Relaxed structures: P42/nmc HfO2(101) on P-3m1 Ge2Sb2Te5(0001)

2 cells of HfO2(101) on 3 of Ge2Sb2Te5(0001), with [1-1-1] along [1-100]; the film is strained by +3.1% and +1.6% in the plane and −2.2% along its normal. The learned potential PET-MAD placed the film on the substrate, for up to three pairs of terminations. DFT then relaxed up to 6 Å on each side of the interface, with the rest of the substrate held and the rest of the film rigid, and the same atoms of each slab alone.

The strained slab of P42/nmc HfO2(101) alone (28 Hf and 56 O atoms), relaxed in r2SCAN+rVV10:
84
Lattice="0 7.3495 0 -6.3649 -3.6748 0 0 0 33.6" pbc="T T F"
O -5.987 2.048 7.255
O -5.082 -2.042 7.51
O -2.281 3.873 7.551
O -2.112 0.068 7.699
Hf -6.281 -3.561 8.229
Hf -3.189 -1.711 8.159
Hf -0.092 4.066 8.329
Hf -2.944 1.947 8.408
O -4.434 0.454 8.823
O -0.959 2.131 8.859
O -4.358 3.299 9.117
O -1.163 5.466 9.253
O -3.613 -1.674 10.117
O -0.123 0.218 10.328
O -2.901 1.69 10.497
O -6.229 -0.017 10.589
Hf -4.162 0.084 11.044
Hf -0.888 1.951 11.073
Hf -4.223 3.781 11.118
Hf -0.938 5.597 11.241
O -5.309 2.076 11.702
O -2.233 3.976 11.668
O -5.217 -1.99 11.993
O -2.122 -0.271 11.971
O -4.313 0.198 13.123
O -1.13 2.035 13.123
O -4.079 3.46 13.433
O -0.897 5.297 13.433
Hf -5.249 1.811 13.948
Hf -2.067 3.649 13.948
Hf -5.257 -1.844 14.028
Hf -2.075 -0.006 14.028
O -3.249 -1.648 14.553
O -0.067 0.19 14.553
O -6.192 -0.228 14.853
O -3.01 1.609 14.853
O -5.343 1.982 15.989
O -2.16 3.819 15.989
O -5.109 -2.106 16.3
O -1.927 -0.269 16.3
Hf -6.279 3.595 16.814
Hf -3.097 5.433 16.814
Hf -6.287 -0.06 16.895
Hf -3.105 1.778 16.895
O -4.279 0.136 17.419
O -1.097 1.974 17.419
O -4.04 3.393 17.72
O -0.857 5.231 17.72
O -3.19 -1.746 18.856
O -0.008 0.091 18.856
O -6.139 -0.322 19.166
O -2.957 1.516 19.166
Hf -4.127 -0.133 19.681
Hf -0.944 1.705 19.681
Hf -4.135 3.562 19.761
Hf -0.953 5.399 19.761
O -5.309 1.92 20.286
O -2.127 3.758 20.286
O -5.07 -2.172 20.587
O -1.887 -0.335 20.587
O -4.34 -0.032 21.722
O -1.157 1.805 21.722
O -3.925 3.309 22.028
O -0.742 5.147 22.028
Hf -5.074 1.686 22.548
Hf -1.891 3.523 22.548
Hf -5.016 -1.951 22.645
Hf -1.833 -0.114 22.645
O -6.204 3.728 23.159
O -3.022 5.566 23.159
O -6.241 -0.543 23.507
O -3.058 1.295 23.507
O -5.473 1.682 24.54
O -2.291 3.519 24.54
O -4.84 -2.289 24.845
O -1.657 -0.452 24.845
Hf -5.968 3.497 25.363
Hf -2.785 5.335 25.363
Hf -6.148 -0.219 25.519
Hf -2.965 1.619 25.519
O -4.068 -0.123 26.043
O -0.885 1.715 26.043
O -4.204 2.984 26.362
O -1.022 4.821 26.362
